Relaxed structures: Fm-3m Al(111) on P-3m1 Ba5Ta4O15(0001)

4 cells of Al(111) on 1 of Ba5Ta4O15(0001), with [01-1] along [11-20]; the film is strained by +2.7% and +2.7% in the plane and −2.0% along its normal. The learned potential PET-MAD placed the film on the substrate, for up to three pairs of terminations. DFT then relaxed up to 6 Å on each side of the interface, with the rest of the substrate held and the rest of the film rigid, and the same atoms of each slab alone.

The slab of P-3m1 Ba5Ta4O15(0001) alone (10 Ba, 30 O and 8 Ta atoms), relaxed in r2SCAN+rVV10:
48
Lattice="5.779 0 0 -2.8895 5.0047 0 0 0 35.84" pbc="T T F"
Ba 0.001 3.341 7.099
O 1.406 0.821 7.411
O 4.361 0.809 7.415
O 2.891 3.374 7.417
Ta 5.777 0.002 8.261
Ba 2.888 1.669 9.428
O -0.001 1.703 9.731
O -1.414 4.154 9.729
O 1.416 4.152 9.731
Ta 0 3.337 10.775
Ba 0 0 11.999
O 2.889 0 11.999
O -1.445 2.502 11.999
O 1.445 2.502 11.999
Ta 2.889 1.668 13.223
O 1.459 0.842 14.251
O 4.32 0.842 14.251
O 2.889 3.32 14.251
Ba 0 3.337 14.496
Ta 0 0 15.7
O 0 1.644 16.556
O -1.466 4.183 16.556
O 1.466 4.183 16.556
Ba 2.889 1.668 17.085
Ba 0 3.337 18.695
O 1.424 0.822 19.224
O 4.355 0.822 19.224
O 2.89 3.361 19.224
Ta 0 0 20.08
Ba 2.889 1.668 21.284
O 0 1.685 21.529
O -1.431 4.162 21.529
O 1.431 4.162 21.529
Ta 0 3.337 22.558
Ba 0 0 23.781
O 2.889 0 23.781
O -1.445 2.502 23.781
O 1.445 2.502 23.781
Ta 2.889 1.668 24.994
O 1.502 0.8 26.047
O 4.335 0.901 26.047
O 2.831 3.304 26.047
Ba 0 3.337 26.344
Ta -0.001 0 27.506
O 0.218 1.617 28.36
O -1.6 4.008 28.36
O 1.38 4.387 28.36
Ba 2.889 1.668 28.666

The strained slab of Fm-3m Al(111) alone (24 Al atoms), relaxed in r2SCAN+rVV10:
24
Lattice="5.779 0 0 -2.8895 5.0047 0 0 0 25.6" pbc="T T F"
Al -0.01 1.668 7.101
Al 2.88 1.668 7.101
Al -1.454 4.17 7.101
Al 1.435 4.17 7.101
Al 1.442 2.497 9.393
Al 4.332 2.497 9.393
Al -0.002 5 9.393
Al 2.887 5 9.393
Al 1.446 0.829 11.674
Al 4.335 0.829 11.674
Al 0.001 3.331 11.674
Al 2.891 3.331 11.674
Al 0.001 1.663 13.925
Al 2.891 1.663 13.925
Al -1.444 4.165 13.925
Al 1.446 4.165 13.925
Al -1.441 2.497 16.171
Al 1.449 2.497 16.171
Al -2.885 5 16.171
Al 0.004 5 16.171
Al 1.45 0.823 18.452
Al 4.34 0.823 18.452
Al 0.005 3.326 18.452
Al 2.895 3.326 18.452
